Relaxed crystal structures

Zn2AlAsO6 (P-31m), relaxed in r2SCAN+rVV10:
{"group": "P-31m", "cell": {"a": 5.052, "c": 4.868}, "sites": [["Zn", "2c", "1/3", "2/3", 0], ["Al", "1b", 0, 0, 0.5], ["As", "1a", 0, 0, 0], ["O", "6k", 0.2854, 0, 0.2291]]}

Zn2AlAsO6 (Cmcm), relaxed in r2SCAN+rVV10:
{"group": "Cmcm", "cell": {"a": 17.326, "b": 8.299, "c": 5.785}, "sites": [["Zn", "4a", 0, 0, 0], ["Zn", "8e", 0.3294, 0, 0], ["Zn", "4c", 0, 0.6135, 0.25], ["Al", "8g", 0.082, 0.2531, 0.25], ["As", "8g", 0.1642, 0.8717, 0.25], ["O", "8g", 0.0887, 0.0096, 0.25], ["O", "8g", 0.2463, 0.9771, 0.25], ["O", "8g", 0.0914, 0.4699, 0.25], ["O", "8f", 0, 0.2366, 0.0339], ["O", "16h", 0.1565, 0.7579, 0.0088]]}

Zn3(AsO4)2 (Cmce), relaxed in r2SCAN+rVV10:
{"group": "Cmce", "cell": {"a": 6.03, "b": 11.417, "c": 8.142}, "sites": [["Zn", "4a", 0, 0, 0], ["Zn", "8e", 0.25, 0.1411, 0.25], ["As", "8f", 0, 0.3785, 0.1155], ["O", "8f", 0, 0.2557, 0.2314], ["O", "8f", 0, -0.0021, 0.2524], ["O", "16g", 0.2669, 0.1203, 0.9999]]}

Zn2AlAsO6 (Cmcm), relaxed in r2SCAN+rVV10:
{"group": "Cmcm", "cell": {"a": 17.53, "b": 8.243, "c": 5.779}, "sites": [["Zn", "4a", 0, 0, 0], ["Zn", "8e", 0.1691, 0, 0], ["Zn", "4c", 0, 0.6323, 0.25], ["Al", "8g", 0.0819, 0.2661, 0.25], ["As", "8g", 0.1681, 0.6284, 0.25], ["O", "8g", 0.0876, 0.04, 0.25], ["O", "8g", 0.0929, 0.4947, 0.25], ["O", "8g", 0.2491, 0.5211, 0.25], ["O", "8f", 0, 0.2604, 0.0387], ["O", "16h", 0.158, 0.7433, 0.0092]]}

Zn2AlAsO6 (P21/m), relaxed in r2SCAN+rVV10:
{"group": "P2_1/m", "cell": {"a": 9.75, "b": 5.775, "c": 8.188, "beta": 116.57}, "sites": [["Al", "2a", 0, 0, 0], ["Zn", "4f", 0.3396, -0.0005, 0.1672], ["Zn", "2e", 0.0061, 0.25, 0.6454], ["Al", "2e", 0.1655, 0.25, 0.3433], ["Zn", "2e", 0.8313, 0.25, 0.1851], ["As", "2e", 0.3428, 0.25, 0.8015], ["As", "2e", 0.6647, 0.25, 0.4712], ["O", "2e", 0.1563, 0.25, 0.0996], ["O", "2e", 0.8479, 0.25, 0.9324], ["O", "2e", 0.1841, 0.25, 0.5874], ["O", "2e", 0.8148, 0.25, 0.4201], ["O", "2e", 0.4982, 0.25, 0.7633], ["O", "2e", 0.5021, 0.25, 0.2759], ["O", "4f", 0.0115, 0.0249, 0.2386], ["O", "4f", 0.3282, 0.0142, 0.9125], ["O", "4f", 0.6785, 0.0012, 0.5901]]}

Zn2GaO2(AsO4) (P21/m), relaxed in r2SCAN+rVV10:
{"group": "P2_1/m", "cell": {"a": 9.768, "b": 5.881, "c": 8.259, "beta": 116.02}, "sites": [["Ga", "2a", 0, 0, 0], ["Zn", "4f", 0.3432, -0.0012, 0.1696], ["Zn", "2e", 0.0023, 0.25, 0.6419], ["Ga", "2e", 0.1688, 0.25, 0.35], ["Zn", "2e", 0.827, 0.25, 0.1833], ["As", "2e", 0.3435, 0.25, 0.8072], ["As", "2e", 0.6613, 0.25, 0.4685], ["O", "2e", 0.1651, 0.25, 0.1049], ["O", "2e", 0.8407, 0.25, 0.9328], ["O", "2e", 0.1861, 0.25, 0.5971], ["O", "2e", 0.8128, 0.25, 0.4192], ["O", "2e", 0.4976, 0.25, 0.7662], ["O", "2e", 0.5016, 0.25, 0.2742], ["O", "4f", 0.0072, 0.0243, 0.2422], ["O", "4f", 0.3292, 0.0158, 0.9151], ["O", "4f", 0.6731, 0.0083, 0.5878]]}

Zn2GaO2(AsO4) (Cmcm), relaxed in r2SCAN+rVV10:
{"group": "Cmcm", "cell": {"a": 17.645, "b": 8.307, "c": 5.868}, "sites": [["Zn", "4a", 0, 0, 0], ["Zn", "8e", 0.1698, 0, 0], ["Zn", "4c", 0, 0.633, 0.25], ["Ga", "8g", 0.084, 0.2662, 0.25], ["As", "8g", 0.1704, 0.631, 0.25], ["O", "8g", 0.0884, 0.034, 0.25], ["O", "8g", 0.0939, 0.5018, 0.25], ["O", "8g", 0.2494, 0.5197, 0.25], ["O", "8f", 0, 0.2562, 0.0321], ["O", "16h", 0.1619, 0.7455, 0.0129]]}

Zn2AlAsO6 (Aem2), relaxed in r2SCAN+rVV10:
{"group": "Aem2", "cell": {"a": 8.223, "b": 5.789, "c": 17.472}, "sites": [["Zn", "4a", 0, 0, 0.001], ["Zn", "4a", 0, 0, 0.1652], ["Zn", "4b", 0.5, 0, 0.814], ["Zn", "4c", 0.626, 0.25, 0.9735], ["Al", "4c", 0.2669, 0.25, 0.0708], ["Al", "4c", 0.2496, 0.25, 0.9072], ["As", "4c", 0.6266, 0.25, 0.1513], ["As", "4c", 0.877, 0.25, 0.8278], ["O", "4c", 0.04, 0.25, 0.0828], ["O", "4c", 0.4965, 0.25, 0.0743], ["O", "4c", 0.5189, 0.25, 0.2326], ["O", "4c", 0.0095, 0.25, 0.9046], ["O", "4c", 0.4679, 0.25, 0.8921], ["O", "4c", 0.9831, 0.25, 0.7457], ["O", "8d", 0.2454, 0.0347, -0.0117], ["O", "8d", 0.7414, 0.0083, 0.1452], ["O", "8d", 0.761, 0.0097, 0.833]]}

Zn2AlAsO6 (Pmn21), relaxed in r2SCAN+rVV10:
{"group": "Pmn2_1", "cell": {"a": 5.821, "b": 17.277, "c": 8.173}, "sites": [["Al", "2a", 0, -0.0001, 0.25], ["Al", "2a", 0, 0.166, 0.258], ["Al", "4b", 0.252, 0.0857, -0.002], ["Zn", "2a", 0, 0.8338, 0.2224], ["Zn", "2a", 0, 0.075, 0.6327], ["Zn", "2a", 0, 0.9301, 0.8587], ["Zn", "2a", 0, 0.4994, 0.7359], ["Zn", "4b", 0.2509, 0.257, -0.0127], ["Zn", "4b", 0.2511, 0.4083, 0.4857], ["As", "2a", 0, 0.2508, 0.6231], ["As", "2a", 0, 0.7529, 0.8508], ["As", "2a", 0, 0.4181, 0.1197], ["As", "2a", 0, 0.5825, 0.3539], ["O", "2a", 0, 0.0129, 0.0153], ["O", "2a", 0, 0.9872, 0.4888], ["O", "2a", 0, 0.1635, 0.0216], ["O", "2a", 0, 0.838, 0.487], ["O", "2a", 0, 0.1724, 0.491], ["O", "2a", 0, 0.8297, 0.978], ["O", "2a", 0, 0.3303, 0.504], ["O", "2a", 0, 0.671, 0.962], ["O", "2a", 0, 0.3379, 0.0033], ["O", "2a", 0, 0.6621, 0.4733], ["O", "2a", 0, 0.498, -0.0096], ["O", "2a", 0, 0.5024, 0.4817], ["O", "4b", 0.2698, 0.0763, 0.7673], ["O", "4b", 0.2836, 0.9163, 0.7362], ["O", "4b", 0.2362, 0.2454, 0.7397], ["O", "4b", 0.2479, 0.758, 0.7402], ["O", "4b", 0.2385, 0.4194, 0.237], ["O", "4b", 0.2376, 0.5816, 0.2354]]}

Zn2AlAsO6 (P21/c), relaxed in r2SCAN+rVV10:
{"group": "P2_1/n", "cell": {"a": 9.956, "b": 9.387, "c": 5.381, "beta": 110.65}, "sites": [["Zn", "4e", -0.0219, 0.8978, 0.2699], ["Zn", "4e", -0.0037, 0.2326, 0.2529], ["As", "4e", 0.3062, 0.0895, 0.2554], ["Al", "4e", 0.6976, 0.0859, 0.2416], ["O", "4e", 0.1231, 0.093, 0.1293], ["O", "4e", 0.8844, 0.0806, 0.3562], ["O", "4e", 0.3807, 0.2469, 0.3814], ["O", "4e", 0.6204, 0.2449, 0.1077], ["O", "4e", 0.3639, 0.0493, 0.0059], ["O", "4e", 0.6407, 0.0375, 0.5085]]}

Zn2AlAsO6 (P21/m), relaxed in r2SCAN+rVV10:
{"group": "P2_1/m", "cell": {"a": 8.513, "b": 5.775, "c": 5.196, "beta": 127.6}, "sites": [["Zn", "4f", 0.6775, -0.0051, 0.0268], ["Al", "2e", 0.6481, 0.25, 0.5183], ["As", "2e", 0.1016, 0.25, 0.2484], ["O", "2e", 0.8398, 0.25, -0.0084], ["O", "2e", 0.157, 0.25, -0.0108], ["O", "2e", 0.5323, 0.25, 0.0836], ["O", "4f", 0.1734, 0.0069, 0.4733], ["O", "2d", 0.5, 0, 0.5]]}

Zn2AlAsO6 (Pbcm), relaxed in r2SCAN+rVV10:
{"group": "Pbcm", "cell": {"a": 17.467, "b": 8.227, "c": 5.788}, "sites": [["Zn", "4c", 0.2616, 0.25, 0], ["Zn", "4c", 0.4259, 0.25, 0], ["Zn", "4c", 0.0747, 0.75, 0], ["Zn", "4d", 0.2343, 0.876, 0.25], ["Al", "4d", 0.3317, 0.5169, 0.25], ["Al", "4d", 0.1682, 0.4997, 0.25], ["As", "4d", 0.4124, 0.8765, 0.25], ["As", "4d", 0.0889, 0.127, 0.25], ["O", "4d", 0.3438, 0.2902, 0.25], ["O", "4d", 0.3355, 0.7465, 0.25], ["O", "4d", 0.4938, 0.7682, 0.25], ["O", "4d", 0.166, 0.2595, 0.25], ["O", "4d", 0.1529, 0.718, 0.25], ["O", "4d", 0.007, 0.2324, 0.25], ["O", "8e", 0.2495, 0.4958, 0.0347], ["O", "8e", 0.4067, 0.9909, 0.0081], ["O", "8e", 0.0945, 0.0107, 0.0099]]}

Zn2AlAsO6 (P2/c), relaxed in r2SCAN+rVV10:
{"group": "P2/n", "cell": {"a": 5.843, "b": 17.296, "c": 8.166, "beta": 89.2}, "sites": [["Al", "2a", 0, 0, 0], ["Al", "4g", 0.0056, 0.1642, 0.016], ["Al", "2f", 0.25, 0.0869, 0.75], ["Zn", "2e", 0.75, 0.0875, 0.75], ["Zn", "4g", -0.0057, 0.0712, 0.3813], ["Zn", "2f", 0.25, 0.2598, 0.75], ["Zn", "2e", 0.75, 0.2551, 0.75], ["Zn", "2e", 0.25, 0.4079, 0.25], ["Zn", "2f", 0.75, 0.4088, 0.25], ["Zn", "2b", 0, 0.5, 0.5], ["As", "4g", -0.0002, 0.2477, 0.3807], ["As", "4g", -0.0013, 0.4182, 0.8825], ["O", "4g", 0.0147, 0.0135, 0.7669], ["O", "4g", 0.0181, 0.1708, 0.7856], ["O", "4g", 0.0018, 0.1717, 0.2467], ["O", "4g", -0.0013, 0.33, 0.2715], ["O", "4g", -0.0027, 0.3384, 0.7648], ["O", "4g", -0.0006, 0.4983, 0.7541], ["O", "4g", 0.272, 0.0832, 0.5093], ["O", "4g", 0.7049, 0.0835, 0.4929], ["O", "4g", 0.2412, 0.2417, 0.4914], ["O", "4g", 0.7577, 0.2398, 0.4966], ["O", "4g", 0.235, 0.4188, -0.0006], ["O", "4g", 0.76, 0.4192, 0.0014]]}

Zn2AlAsO6 (Pmn21), relaxed in r2SCAN+rVV10:
{"group": "Pmn2_1", "cell": {"a": 5.863, "b": 17.091, "c": 8.228}, "sites": [["Al", "2a", 0, -0.0007, 0.249], ["Al", "2a", 0, 0.1655, 0.25], ["Al", "4b", 0.25, 0.075, -0.0023], ["Zn", "2a", 0, 0.8339, 0.238], ["Zn", "2a", 0, 0.0893, 0.6269], ["Zn", "2a", 0, 0.9128, 0.8669], ["Zn", "2a", 0, 0.4997, 0.7533], ["Zn", "4b", 0.2495, 0.2559, 0.5007], ["Zn", "4b", 0.2511, 0.4068, 0.0029], ["As", "2a", 0, 0.2473, 0.8703], ["As", "2a", 0, 0.7572, 0.6306], ["As", "2a", 0, 0.4185, 0.3679], ["As", "2a", 0, 0.5816, 0.1363], ["O", "2a", 0, 0.0064, 0.0135], ["O", "2a", 0, 0.9928, 0.4877], ["O", "2a", 0, 0.162, -0.0002], ["O", "2a", 0, 0.8418, 0.5098], ["O", "2a", 0, 0.1737, 0.4677], ["O", "2a", 0, 0.8228, 0.004], ["O", "2a", 0, 0.3267, 0.9909], ["O", "2a", 0, 0.6754, 0.5179], ["O", "2a", 0, 0.3377, 0.4836], ["O", "2a", 0, 0.6612, 0.0175], ["O", "2a", 0, 0.4989, 0.4982], ["O", "2a", 0, 0.5006, 0.0077], ["O", "4b", 0.2677, 0.0759, 0.7741], ["O", "4b", 0.2836, 0.9171, 0.7245], ["O", "4b", 0.2357, 0.2434, 0.7588], ["O", "4b", 0.2474, 0.7603, 0.7348], ["O", "4b", 0.2377, 0.4187, 0.2509], ["O", "4b", 0.2365, 0.5812, 0.2547]]}

Zn2AlAsO6 (Pma2), relaxed in r2SCAN+rVV10:
{"group": "Pma2", "cell": {"a": 5.779, "b": 8.242, "c": 8.758}, "sites": [["Zn", "2a", 0, 0, 0.002], ["Zn", "2a", 0, 0, 0.3299], ["Zn", "2b", 0, 0.5, 0.6249], ["Zn", "2c", 0.25, 0.6257, 0.9434], ["Al", "2c", 0.25, 0.2674, 0.1396], ["Al", "2c", 0.25, 0.2491, 0.8134], ["As", "2c", 0.25, 0.6269, 0.2979], ["As", "2c", 0.25, 0.8766, 0.657], ["O", "2c", 0.25, 0.0406, 0.1659], ["O", "2c", 0.25, 0.4969, 0.1448], ["O", "2c", 0.25, 0.5246, 0.4632], ["O", "2c", 0.25, 0.009, 0.8096], ["O", "2c", 0.25, 0.467, 0.7807], ["O", "2c", 0.25, 0.9767, 0.4897], ["O", "4d", 0.0344, 0.2452, 0.9751], ["O", "4d", 0.0063, 0.7398, 0.2866], ["O", "4d", 0.0078, 0.7625, 0.667]]}

Zn2AlAsO6 (Cm), relaxed in r2SCAN+rVV10:
{"group": "Cm", "cell": {"a": 10.192, "b": 5.852, "c": 27.469, "beta": 89.96}, "sites": [["Al", "2a", 0.5, 0, 0], ["Al", "4b", 0.2507, 0.2499, 0.0005], ["Zn", "2a", 0.8353, 0, 0.1666], ["Al", "4b", 0.5826, 0.2491, 0.1664], ["Zn", "2a", 0.1633, 0, 0.3343], ["Zn", "4b", 0.9131, 0.2486, 0.3341], ["Zn", "2a", 0.4951, 0, 0.5008], ["Zn", "4b", 0.246, 0.249, 0.5009], ["Zn", "2a", 0.828, 0, 0.6676], ["Zn", "4b", 0.5782, 0.2475, 0.6676], ["Al", "2a", 0.1694, 0, 0.8353], ["Zn", "4b", 0.9204, 0.2472, 0.834], ["Al", "2a", 0.6657, 0, 0.0838], ["Al", "2a", 0.3342, 0, 0.9165], ["Zn", "2a", 0.0009, 0, 0.0605], ["O", "2a", 0.8139, 0, 0.0424], ["O", "4b", 0.0923, 0.28, 0.0412], ["O", "2a", 0.0119, 0, 0.1372], ["Zn", "2a", 0.0028, 0, 0.9372], ["O", "2a", 0.1866, 0, 0.9633], ["O", "4b", 0.907, 0.2761, 0.9628], ["O", "2a", 0.0148, 0, 0.8668], ["Zn", "2a", 0.3282, 0, 0.1058], ["O", "2a", 0.5183, 0, 0.1304], ["O", "4b", 0.2297, 0.2732, 0.1283], ["O", "2a", 0.3343, 0, 0.0367], ["As", "2a", 0.3382, 0, 0.226], ["O", "2a", 0.1788, 0, 0.2062], ["O", "4b", 0.4209, 0.2344, 0.2071], ["O", "2a", 0.3313, 0, 0.2887], ["As", "2a", 0.6606, 0, 0.2743], ["O", "2a", 0.8209, 0, 0.2892], ["O", "4b", 0.5829, 0.2418, 0.2912], ["O", "2a", 0.6539, 0, 0.2105], ["As", "2a", 0.6633, 0, 0.3937], ["O", "2a", 0.5059, 0, 0.3743], ["O", "4b", 0.7428, 0.2368, 0.374], ["O", "2a", 0.6629, 0, 0.4563], ["As", "2a", -0.0044, 0, 0.4404], ["O", "2a", 0.155, 0, 0.4569], ["O", "4b", 0.9159, 0.24, 0.457], ["O", "2a", -0.0038, 0, 0.3764], ["As", "2a", -0.0043, 0, 0.5603], ["O", "2a", 0.8383, 0, 0.5407], ["O", "4b", 0.0748, 0.2372, 0.5408], ["O", "2a", -0.0047, 0, 0.6229], ["As", "2a", 0.3284, 0, 0.607], ["O", "2a", 0.4878, 0, 0.6237], ["O", "4b", 0.249, 0.2403, 0.6237], ["O", "2a", 0.329, 0, 0.543], ["As", "2a", 0.3258, 0, 0.7266], ["O", "2a", 0.1688, 0, 0.7064], ["O", "4b", 0.4073, 0.2362, 0.7077], ["O", "2a", 0.3214, 0, 0.7888], ["As", "2a", 0.6724, 0, 0.7746], ["O", "2a", 0.8305, 0, 0.7901], ["O", "4b", 0.5972, 0.2424, 0.7931], ["O", "2a", 0.6624, 0, 0.7105], ["Zn", "2a", 0.6658, 0, 0.8947], ["O", "2a", 0.482, 0, 0.8779], ["O", "4b", 0.7534, 0.2854, 0.8746], ["O", "2a", 0.6681, 0, 0.9672]]}

Zn2AlAsO6 (R3), relaxed in r2SCAN+rVV10:
{"group": "R3", "cell": {"a": 4.91, "c": 13.73}, "sites": [["Zn", "3a", 0, 0, 0], ["Zn", "3a", 0, 0, 0.2644], ["Al", "3a", 0, 0, 0.4758], ["As", "3a", 0, 0, 0.7911], ["O", "9b", 0.0047, 0.6296, 0.057], ["O", "9b", 0.0467, 0.3553, 0.5413]]}
